Relaxed surfaces of TiPd8 (I4/mmm)

Miller indices refer to the conventional cell with roughly a = 8.4 Å, c = 3.9 Å. A slab's termination, or an adsorbate's site, needn't be the most stable one. Unless it was free, the lattice is the bulk crystal's, which may come from another functional.

A (100) slab (24 Pd and 3 Ti atoms), relaxed in r2SCAN:
27
Lattice="3.8889 0 0 0 8.2854 0 0 0 25.8131" pbc="T T F"
Pd 0 2.814 7.441
Pd 0 5.472 7.441
Pd 0 0 7.467
Pd 1.944 1.416 8.746
Pd 1.944 6.869 8.746
Ti 1.944 4.143 8.822
Pd 0 2.782 10.11
Pd 0 5.504 10.11
Pd 0 0 10.189
Pd 1.944 4.143 11.488
Pd 1.944 1.35 11.562
Pd 1.944 6.935 11.562
Ti 0 0 12.907
Pd 0 2.731 12.907
Pd 0 5.555 12.907
Pd 1.944 1.35 14.251
Pd 1.944 4.143 14.325
Pd 1.944 6.935 14.251
Pd 0 0 15.624
Pd 0 2.782 15.703
Pd 0 5.504 15.703
Ti 1.944 4.143 16.992
Pd 1.944 1.416 17.067
Pd 1.944 6.869 17.067
Pd 0 0 18.346
Pd 0 2.814 18.372
Pd 0 5.472 18.372

A (100) slab with O added as an adsorbate (1 O, 48 Pd and 6 Ti atoms), relaxed in r2SCAN with the first 30 atoms held:
55
Lattice="7.7779 0 0 0 8.2854 0 0 0 25.8131" pbc="T T F"
Pd 0 0 6.217
Pd 3.889 0 6.217
Pd 0 2.814 6.191
Pd 3.889 2.814 6.191
Pd 0 5.472 6.191
Pd 3.889 5.472 6.191
Pd 1.944 1.416 7.496
Pd 5.833 1.416 7.496
Pd 1.944 6.869 7.496
Pd 5.833 6.869 7.496
Ti 1.944 4.143 7.572
Ti 5.833 4.143 7.572
Pd 0 0 8.939
Pd 3.889 0 8.939
Pd 0 2.782 8.86
Pd 3.889 2.782 8.86
Pd 0 5.504 8.86
Pd 3.889 5.504 8.86
Pd 1.944 4.143 10.238
Pd 5.833 4.143 10.238
Pd 1.944 1.35 10.312
Pd 5.833 1.35 10.312
Pd 1.944 6.935 10.312
Pd 5.833 6.935 10.312
Ti 0 0 11.657
Ti 3.889 0 11.657
Pd 0 2.731 11.657
Pd 3.889 2.731 11.657
Pd 0 5.555 11.657
Pd 3.889 5.555 11.657
Pd 1.943 1.355 12.998
Pd 5.833 1.355 13.002
Pd 1.943 6.93 12.998
Pd 5.833 6.931 13.002
Pd 1.949 4.143 13.057
Pd 5.831 4.143 13.092
Pd 0.002 0 14.364
Pd 3.889 0 14.364
Pd 0.015 2.783 14.445
Pd 0.015 5.503 14.445
Pd 3.876 2.781 14.461
Pd 3.876 5.504 14.461
Pd 1.939 1.414 15.816
Pd 5.836 1.402 15.802
Ti 5.827 4.143 15.774
Pd 1.939 6.871 15.816
Pd 5.836 6.883 15.802
Ti 1.944 4.143 15.991
Pd 3.885 0 17.08
Pd 7.758 0 17.088
Pd 3.998 2.791 17.151
Pd 7.631 2.789 17.16
Pd 3.998 5.495 17.151
Pd 7.631 5.496 17.16
O 1.529 4.143 17.714
